Relaxed structures: I-42m Cu2CdSiTe4(103) on P63/mmc WS2(0001)

1 cell of Cu2CdSiTe4(103) on 8 of WS2(0001), with [010] along [11-20]; the film is strained by +3.5% and +0.6% in the plane and −2.0% along its normal. The learned potential PET-MAD placed the film on the substrate, for up to three pairs of terminations. DFT then relaxed up to 6 Å on each side of the interface, with the rest of the substrate held and the rest of the film rigid, and the same atoms of each slab alone.

The interface (7 Cd, 14 Cu, 64 S, 7 Si, 28 Te and 32 W atoms), relaxed in r2SCAN+rVV10:
152
Lattice="-6.3348 0 0 3.1674 -10.9722 0 0 0 60.48" pbc="T T F"
S -1.583 -10.059 7.099
S 1.585 -10.059 7.099
S -3.166 -7.316 7.099
S 0.001 -7.316 7.099
S -4.75 -4.573 7.099
S -1.582 -4.573 7.099
S -3.166 -1.83 7.099
S 0.001 -1.83 7.099
W -3.168 -9.145 8.661
W 0 -9.145 8.661
W -1.584 -6.402 8.661
W 1.583 -6.402 8.661
W -3.168 -3.659 8.661
W 0 -3.659 8.661
W -4.752 -0.916 8.661
W -1.584 -0.916 8.661
S -1.584 -10.058 10.223
S 1.584 -10.058 10.223
S -3.167 -7.315 10.223
S 0 -7.315 10.223
S -4.751 -4.572 10.223
S -1.584 -4.572 10.223
S -3.167 -1.829 10.223
S 0 -1.829 10.223
S -3.167 -9.143 13.276
S 0 -9.143 13.276
S -1.584 -6.4 13.276
S 1.584 -6.4 13.276
S -3.167 -3.657 13.276
S 0 -3.657 13.276
S -4.751 -0.914 13.276
S -1.584 -0.914 13.276
W -1.584 -10.058 14.837
W 1.584 -10.058 14.837
W -3.167 -7.315 14.837
W 0 -7.315 14.837
W -4.751 -4.572 14.837
W -1.584 -4.572 14.837
W -3.167 -1.829 14.837
W 0 -1.829 14.837
S -3.167 -9.143 16.399
S 0 -9.143 16.399
S -1.584 -6.4 16.399
S 1.584 -6.4 16.399
S -3.167 -3.657 16.399
S 0 -3.657 16.399
S -4.751 -0.914 16.399
S -1.584 -0.914 16.399
S -1.584 -10.058 19.485
S 1.584 -10.058 19.485
S -3.167 -7.315 19.485
S 0 -7.315 19.485
S -4.751 -4.572 19.485
S -1.584 -4.572 19.485
S -3.167 -1.829 19.485
S 0 -1.829 19.485
W -3.167 -9.143 21.047
W 0 -9.143 21.047
W -1.584 -6.4 21.047
W 1.584 -6.4 21.047
W -3.167 -3.657 21.047
W 0 -3.657 21.047
W -4.751 -0.914 21.047
W -1.584 -0.914 21.047
S -1.584 -10.058 22.609
S 1.584 -10.058 22.609
S -3.167 -7.315 22.609
S 0 -7.315 22.609
S -4.751 -4.572 22.609
S -1.584 -4.572 22.609
S -3.167 -1.829 22.609
S 0 -1.829 22.609
S -3.166 -9.146 25.687
S -0.004 -9.146 25.699
S -1.579 -6.393 25.652
S 1.59 -6.396 25.658
S -3.173 -3.626 25.653
S 0.004 -3.625 25.659
S -4.754 -0.894 25.697
S -1.584 -0.9 25.69
W -3.164 -7.303 27.23
W 0.009 -7.298 27.225
W -4.749 -4.56 27.211
W -1.586 -4.545 27.202
W 1.584 -10.052 27.256
W -1.59 -10.046 27.268
W -3.168 -1.817 27.252
W -0.001 -1.815 27.254
S -1.567 -6.357 28.743
S -3.179 -9.125 28.81
S 0.001 -9.113 28.842
S 1.591 -6.378 28.795
S -3.173 -3.662 28.78
S 0.001 -3.66 28.791
S -4.752 -0.911 28.832
S -1.586 -0.907 28.825
Cu -0.19 -8.868 31.12
Te -2.167 -7.352 31.604
Te -2.223 -2.771 32.044
Cd -0.848 -5.052 32.587
Te 1.377 -9.837 32.883
Cu -0.743 -1.157 33.183
Si -3.552 -7.814 33.632
Te 1.467 -5.659 34.105
Cu -3.338 -3.53 34.21
Te -5.164 -1.69 34.708
Cd -0.339 -10.382 35.127
Te -2.03 -8.118 35.643
Cu -0.329 -6.155 35.905
Te -1.782 -4.037 36.213
Si -0.337 -2.005 36.773
Te 1.41 -10.92 37.34
Cu -3.512 -8.775 37.603
Te 1.116 -6.862 37.941
Cd -3.52 -4.599 38.394
Te -5.212 -2.324 38.84
Cu -3.514 -0.406 39.176
Te -1.765 -9.237 39.444
Si -0.337 -7.184 40.013
Te -1.758 -5.127 40.581
Cu -0.345 -2.982 40.844
Te -2.051 -1.069 41.182
Cd 2.815 -9.778 41.635
Te 1.123 -7.503 42.08
Cu -3.514 -5.585 42.416
Te -4.932 -3.444 42.685
Si -3.505 -1.391 43.254
Te -1.758 -10.306 43.821
Cu -0.345 -8.161 44.084
Te -2.051 -6.248 44.422
Cd -0.353 -3.985 44.875
Te -2.044 -1.71 45.321
Cu 2.821 -10.765 45.657
Te 1.403 -8.623 45.925
Si -3.505 -6.571 46.494
Te -4.925 -4.513 47.062
Cu -3.512 -2.368 47.325
Te -5.219 -0.455 47.663
Cd -0.353 -9.165 48.116
Te -2.028 -6.895 48.548
Cu -0.329 -4.977 48.925
Te -1.772 -2.849 49.166
Si -0.33 -0.822 49.741
Te 1.436 -9.719 50.273
Cu -3.429 -7.637 50.57
Te 1.225 -5.668 50.879
Cu -0.753 -10.023 51.437
Cd -3.575 -3.232 51.377
Te -5.344 -1.088 51.867
Si -0.779 -5.881 52.327
Te -1.864 -8.059 52.579
Te -1.684 -3.94 53.411

The strained slab of I-42m Cu2CdSiTe4(103) alone (7 Cd, 14 Cu, 7 Si and 28 Te atoms), relaxed in r2SCAN+rVV10:
56
Lattice="-6.3348 0 0 3.1674 -10.9722 0 0 0 35.84" pbc="T T F"
Te -2.219 -7.395 6.939
Te -2.324 -2.862 7.407
Cu -0.455 -8.837 7.775
Cd -0.933 -5.104 8.086
Te 1.554 -9.992 8.48
Cu -0.775 -1.498 8.726
Si -3.567 -7.792 9.041
Te 1.429 -5.667 9.576
Cu -3.286 -3.576 9.659
Te -5.126 -1.739 10.213
Cd -0.357 -10.366 10.619
Te -2.044 -8.083 11.084
Cu -0.329 -6.167 11.395
Te -1.777 -4.049 11.698
Si -0.332 -2.014 12.251
Te 1.415 -10.928 12.818
Cu -3.507 -8.783 13.082
Te 1.121 -6.87 13.42
Cd -3.515 -4.607 13.873
Te -5.206 -2.332 14.318
Cu -3.509 -0.414 14.654
Te -1.76 -9.245 14.922
Si -0.332 -7.193 15.491
Te -1.753 -5.135 16.059
Cu -0.34 -2.99 16.322
Te -2.046 -1.077 16.66
Cd 2.82 -9.787 17.113
Te 1.128 -7.511 17.559
Cu -3.509 -5.594 17.895
Te -4.927 -3.453 18.163
Si -3.5 -1.4 18.732
Te -1.753 -10.315 19.299
Cu -0.34 -8.169 19.563
Te -2.046 -6.256 19.901
Cd -0.347 -3.994 20.354
Te -2.039 -1.718 20.799
Cu 2.826 -10.773 21.135
Te 1.408 -8.632 21.403
Si -3.5 -6.579 21.972
Te -4.92 -4.522 22.54
Cu -3.507 -2.377 22.803
Te -5.214 -0.463 23.141
Cd -0.347 -9.173 23.594
Te -2.022 -6.904 24.026
Cu -0.324 -4.986 24.404
Te -1.767 -2.857 24.644
Si -0.324 -0.831 25.219
Te 1.441 -9.728 25.752
Cu -3.424 -7.645 26.048
Te 1.23 -5.677 26.357
Cu -0.748 -10.031 26.915
Cd -3.57 -3.241 26.855
Te -5.339 -1.096 27.345
Si -0.774 -5.89 27.805
Te -1.859 -8.068 28.057
Te -1.679 -3.948 28.889

The interface (7 Cd, 14 Cu, 64 S, 7 Si, 28 Te and 32 W atoms), relaxed in r2SCAN+rVV10:
152
Lattice="-6.3348 0 0 3.1674 -10.9722 0 0 0 60.48" pbc="T T F"
S -1.583 -10.059 7.086
S 1.585 -10.059 7.086
S -3.166 -7.316 7.086
S 0.001 -7.316 7.086
S -4.75 -4.573 7.086
S -1.582 -4.573 7.086
S -3.166 -1.83 7.086
S 0.001 -1.83 7.086
W -3.168 -9.145 8.648
W 0 -9.145 8.648
W -1.584 -6.402 8.648
W 1.583 -6.402 8.648
W -3.168 -3.659 8.648
W 0 -3.659 8.648
W -4.752 -0.916 8.648
W -1.584 -0.916 8.648
S -1.584 -10.058 10.21
S 1.584 -10.058 10.21
S -3.167 -7.315 10.21
S 0 -7.315 10.21
S -4.751 -4.572 10.21
S -1.584 -4.572 10.21
S -3.167 -1.829 10.21
S 0 -1.829 10.21
S -3.167 -9.143 13.263
S 0 -9.143 13.263
S -1.584 -6.4 13.263
S 1.584 -6.4 13.263
S -3.167 -3.657 13.263
S 0 -3.657 13.263
S -4.751 -0.914 13.263
S -1.584 -0.914 13.263
W -1.584 -10.058 14.825
W 1.584 -10.058 14.825
W -3.167 -7.315 14.825
W 0 -7.315 14.825
W -4.751 -4.572 14.825
W -1.584 -4.572 14.825
W -3.167 -1.829 14.825
W 0 -1.829 14.825
S -3.167 -9.143 16.387
S 0 -9.143 16.387
S -1.584 -6.4 16.387
S 1.584 -6.4 16.387
S -3.167 -3.657 16.387
S 0 -3.657 16.387
S -4.751 -0.914 16.387
S -1.584 -0.914 16.387
S -1.584 -10.058 19.473
S 1.584 -10.058 19.473
S -3.167 -7.315 19.473
S 0 -7.315 19.473
S -4.751 -4.572 19.473
S -1.584 -4.572 19.473
S -3.167 -1.829 19.473
S 0 -1.829 19.473
W -3.167 -9.143 21.035
W 0 -9.143 21.035
W -1.584 -6.4 21.035
W 1.584 -6.4 21.035
W -3.167 -3.657 21.035
W 0 -3.657 21.035
W -4.751 -0.914 21.035
W -1.584 -0.914 21.035
S -1.584 -10.058 22.596
S 1.584 -10.058 22.596
S -3.167 -7.315 22.596
S 0 -7.315 22.596
S -4.751 -4.572 22.596
S -1.584 -4.572 22.596
S -3.167 -1.829 22.596
S 0 -1.829 22.596
S -3.158 -9.136 25.665
S 0.01 -9.145 25.658
S -1.578 -6.387 25.655
S 1.597 -6.387 25.657
S -3.159 -3.646 25.667
S 0.011 -3.648 25.672
S -4.745 -0.906 25.667
S -1.571 -0.906 25.668
W -1.575 -10.048 27.229
W 1.594 -10.049 27.23
W -3.158 -7.306 27.223
W 0.009 -7.311 27.206
W -4.74 -4.564 27.234
W -1.575 -4.563 27.23
W -3.159 -1.815 27.227
W 0.009 -1.82 27.235
S -3.158 -9.132 28.796
S 0.01 -9.131 28.79
S -1.562 -6.401 28.775
S 1.581 -6.405 28.776
S 0.009 -3.652 28.805
S -3.157 -3.639 28.789
S -4.742 -0.901 28.793
S -1.575 -0.903 28.797
Te -3.197 -5.695 31.735
Te -3.327 -1.559 32.3
Si -2.298 -3.732 32.766
Te -0.509 -8.517 32.987
Cu 0.934 -10.548 33.377
Cd 1.17 -6.39 33.645
Te -0.204 -3.877 34.054
Cu -4.874 -1.912 34.327
Te 3.1 -10.839 34.582
Si -1.822 -8.774 35.138
Te -3.254 -6.743 35.764
Cu -1.816 -4.59 35.947
Te -3.511 -2.671 36.371
Cd -1.822 -0.392 36.766
Te -0.388 -9.143 37.233
Cu 1.31 -7.226 37.569
Te -0.108 -5.085 37.837
Si -5.016 -3.032 38.406
Te -0.101 -0.975 38.974
Cu -1.856 -9.802 39.237
Te -3.562 -7.889 39.575
Cd -1.863 -5.626 40.028
Te -3.555 -3.35 40.473
Cu -1.858 -1.433 40.809
Te -0.108 -10.264 41.078
Si 1.319 -8.211 41.647
Te -0.101 -6.154 42.214
Cu -5.023 -4.009 42.477
Te -0.395 -2.096 42.816
Cd -1.863 -10.805 43.268
Te -3.555 -8.53 43.714
Cu -1.858 -6.612 44.05
Te -3.276 -4.471 44.318
Si -1.848 -2.418 44.887
Te -3.268 -0.361 45.455
Cu 1.311 -9.188 45.718
Te -0.395 -7.275 46.056
Cd 1.304 -5.012 46.509
Te -0.388 -2.737 46.954
Cu -5.025 -0.819 47.29
Te -3.276 -9.65 47.559
Si -1.848 -7.598 48.128
Te -3.284 -5.564 48.667
Cu -1.842 -3.444 48.981
Te -3.558 -1.52 49.289
Cd 1.289 -10.216 49.766
Te -0.304 -7.868 50.145
Cu 1.549 -6.031 50.721
Te -0.089 -3.942 50.804
Si -5.081 -1.817 51.33
Cu -2.307 -8.05 51.628
Te -3.109 -10.589 51.884
Cd -2.467 -4.522 52.293
Cu -1.976 -0.772 52.556
Te -3.885 -6.763 52.991
Te -3.74 -2.212 53.421

The strained slab of I-42m Cu2CdSiTe4(103) alone (7 Cd, 14 Cu, 7 Si and 28 Te atoms), relaxed in r2SCAN+rVV10:
56
Lattice="-6.3348 0 0 3.1674 -10.9722 0 0 0 35.84" pbc="T T F"
Te -3.221 -5.644 6.931
Te -3.365 -1.551 7.8
Si -2.298 -3.739 8.062
Te -0.481 -8.506 8.489
Cu 0.919 -10.564 8.904
Cd 1.266 -6.359 8.991
Te -0.275 -3.927 9.486
Cu -4.937 -1.967 9.809
Te 3.105 -10.848 10.067
Si -1.819 -8.773 10.613
Te -3.274 -6.749 11.2
Cu -1.83 -4.617 11.438
Te -3.523 -2.691 11.828
Cd -1.834 -0.412 12.238
Te -0.387 -9.15 12.7
Cu 1.31 -7.233 13.036
Te -0.108 -5.091 13.304
Si -5.015 -3.039 13.873
Te -0.101 -0.982 14.441
Cu -1.855 -9.809 14.704
Te -3.562 -7.896 15.042
Cd -1.863 -5.633 15.495
Te -3.554 -3.357 15.941
Cu -1.857 -1.44 16.277
Te -0.107 -10.271 16.545
Si 1.32 -8.218 17.114
Te -0.101 -6.161 17.681
Cu -5.023 -4.016 17.944
Te -0.394 -2.103 18.283
Cd -1.863 -10.812 18.735
Te -3.554 -8.537 19.181
Cu -1.857 -6.619 19.517
Te -3.275 -4.478 19.785
Si -1.848 -2.425 20.354
Te -3.268 -0.368 20.922
Cu 1.312 -9.195 21.185
Te -0.394 -7.282 21.523
Cd 1.305 -5.019 21.976
Te -0.387 -2.744 22.422
Cu -5.024 -0.826 22.758
Te -3.275 -9.657 23.026
Si -1.848 -7.604 23.595
Te -3.284 -5.571 24.134
Cu -1.841 -3.451 24.448
Te -3.558 -1.527 24.756
Cd 1.289 -10.222 25.233
Te -0.303 -7.875 25.612
Cu 1.549 -6.038 26.188
Te -0.088 -3.949 26.272
Si -5.081 -1.824 26.797
Cu -2.307 -8.057 27.095
Te -3.108 -10.595 27.351
Cd -2.466 -4.529 27.761
Cu -1.975 -0.778 28.023
Te -3.884 -6.77 28.458
Te -3.739 -2.219 28.888
